Relaxed structures: Cmcm NbB(010) on Fm-3m ZrN(100)

5 cells of NbB(010) on 5 of ZrN(100), with [20-1] along [01-3]; the film is strained by +2.4% and −1.6% in the plane and +0.1% along its normal. The learned potential PET-MAD placed the film on the substrate, for up to three pairs of terminations. DFT then relaxed up to 6 Å on each side of the interface, with the rest of the substrate held and the rest of the film rigid, and the same atoms of each slab alone.

The interface (30 B, 30 N, 30 Nb and 30 Zr atoms), relaxed in r2SCAN+rVV10:
120
Lattice="3.2387 6.4773 0 -6.4773 3.2387 0 0 0 38.4" pbc="T T F"
N -6.473 3.24 6.647
N -3.234 3.24 6.647
N 0.004 3.24 6.647
N -3.234 6.478 6.647
N 0.004 6.478 6.647
Zr -1.618 1.62 6.85
Zr -4.856 4.858 6.85
Zr -1.618 4.858 6.85
Zr 1.621 4.858 6.85
Zr -1.618 8.097 6.85
N -1.617 1.619 9.002
Zr -3.239 3.237 9.035
Zr -0.001 3.237 9.035
N -4.856 4.857 9.002
N -1.617 4.857 9.002
N 1.621 4.857 9.002
Zr -3.239 6.476 9.035
Zr 0 6.476 9.035
Zr 3.238 6.476 9.035
N -1.617 8.096 9.002
N 0 0 11.311
Zr -1.619 1.619 11.311
N -3.239 3.239 11.311
N 0 3.239 11.311
Zr -4.858 4.858 11.311
Zr -1.619 4.858 11.311
Zr 1.619 4.858 11.311
N -3.239 6.477 11.311
N 0 6.477 11.311
Zr -1.619 8.097 11.311
Zr 0 0 13.601
N -1.619 1.619 13.601
Zr -3.239 3.239 13.601
Zr 0 3.239 13.601
N -4.858 4.858 13.601
N -1.619 4.858 13.601
N 1.619 4.858 13.601
Zr -3.239 6.477 13.601
Zr 0 6.477 13.601
N -1.619 8.097 13.601
Zr -1.619 1.619 15.892
N -3.224 3.244 15.887
N 0.002 3.235 15.928
Zr -1.584 4.842 15.91
Zr -4.859 4.874 15.899
Zr 1.584 4.876 15.909
N -3.238 6.478 15.899
N -0.001 6.482 15.93
N 3.225 6.473 15.886
Zr -1.617 8.08 15.9
Zr -3.311 3.289 18.137
N 1.567 4.848 18.104
N -1.563 4.869 18.107
Zr -3.244 6.481 18.11
Zr -3.159 9.667 18.135
N -4.82 4.895 18.207
N -1.656 8.059 18.206
Zr -0.04 3.145 18.267
Zr 0.037 6.567 18.27
N -1.62 1.616 18.426
Nb -4.557 5.348 20.52
Nb -1.931 7.587 20.522
Nb -0.011 4.848 20.595
Nb -0.777 0.396 20.68
Nb -2.472 2.818 20.683
B -0.275 2.583 21.409
B -4.864 3.229 21.431
B 2.257 4.521 21.395
B -2.271 5.173 21.396
B 0.262 7.109 21.406
B -3.245 6.466 22.302
B -1.292 3.899 22.4
B -5.819 4.519 22.371
B 1.28 5.794 22.398
B -0.671 8.414 22.372
Nb -1.626 1.608 23.149
Nb 0.98 3.543 23.129
Nb -3.568 4.203 23.144
Nb -0.992 6.151 23.128
Nb -2.922 8.73 23.144
Nb -1.299 3.876 24.99
Nb -5.833 4.524 24.989
Nb 1.286 5.818 24.99
Nb -3.245 6.466 24.984
Nb -0.657 8.409 24.989
B -1.626 1.608 25.726
B 0.965 3.551 25.726
B -3.569 4.199 25.726
B -0.978 6.142 25.726
B -2.921 8.733 25.726
B -2.597 2.905 26.765
B -0.006 4.848 26.765
B -4.54 5.495 26.765
B 2.584 6.791 26.765
B -1.95 7.439 26.765
Nb -0.331 2.58 27.508
Nb -4.865 3.228 27.508
Nb 2.26 4.524 27.508
Nb -2.274 5.171 27.508
Nb 0.317 7.115 27.508
Nb -2.596 2.903 29.324
Nb -0.005 4.846 29.324
Nb -4.539 5.494 29.324
Nb 2.586 6.789 29.324
Nb -1.948 7.437 29.324
B -0.33 2.58 30.069
B -4.864 3.227 30.069
B 2.261 4.523 30.069
B -2.273 5.171 30.069
B 0.318 7.114 30.069
B -1.301 3.873 31.077
B -5.835 4.521 31.077
B 1.29 5.816 31.077
B -3.244 6.464 31.077
B -0.654 8.407 31.077
Nb -1.623 1.608 31.8
Nb 0.968 3.551 31.8
Nb -3.566 4.199 31.8
Nb -0.976 6.143 31.8
Nb -2.919 8.733 31.8

The strained slab of Cmcm NbB(010) alone (30 B and 30 Nb atoms), relaxed in r2SCAN+rVV10:
60
Lattice="3.2387 6.4773 0 -6.4773 3.2387 0 0 0 25.6" pbc="T T F"
Nb -2.595 2.905 7.192
Nb -0.004 4.848 7.192
Nb -4.538 5.496 7.192
Nb 2.587 6.791 7.192
Nb -1.947 7.439 7.192
B -0.328 2.581 7.957
B -4.862 3.228 7.957
B -2.271 5.172 7.957
B 0.32 7.115 7.957
B -4.214 7.763 7.957
B -1.299 3.876 8.909
B -5.833 4.524 8.909
B 1.292 5.819 8.909
B -3.243 6.467 8.909
B -0.652 8.41 8.909
Nb -1.623 1.609 9.684
Nb 0.968 3.552 9.684
Nb -3.566 4.2 9.684
Nb -0.976 6.143 9.684
Nb -2.919 8.734 9.684
Nb -1.299 3.876 11.551
Nb -5.833 4.524 11.551
Nb 1.291 5.819 11.551
Nb -3.243 6.467 11.551
Nb -0.652 8.41 11.551
B -1.623 1.609 12.282
B 0.968 3.552 12.282
B -3.566 4.2 12.282
B -0.976 6.143 12.282
B -2.919 8.734 12.282
B -2.595 2.905 13.32
B -0.004 4.848 13.32
B -4.538 5.496 13.32
B 2.587 6.792 13.32
B -1.947 7.439 13.32
Nb -0.328 2.581 14.064
Nb -4.862 3.229 14.064
Nb 2.263 4.524 14.064
Nb -2.272 5.172 14.064
Nb 0.319 7.115 14.064
Nb -2.593 2.904 15.88
Nb -0.003 4.847 15.88
Nb -4.537 5.495 15.88
Nb 2.588 6.79 15.88
Nb -1.946 7.438 15.88
B -0.328 2.58 16.625
B -4.862 3.228 16.625
B -2.271 5.171 16.625
B 0.32 7.114 16.625
B -4.214 7.762 16.625
B -1.299 3.874 17.633
B -5.833 4.521 17.633
B 1.292 5.817 17.633
B -3.242 6.465 17.633
B -0.651 8.408 17.633
Nb -1.621 1.609 18.356
Nb 0.97 3.552 18.356
Nb -3.564 4.2 18.356
Nb -0.973 6.143 18.356
Nb -2.917 8.734 18.356
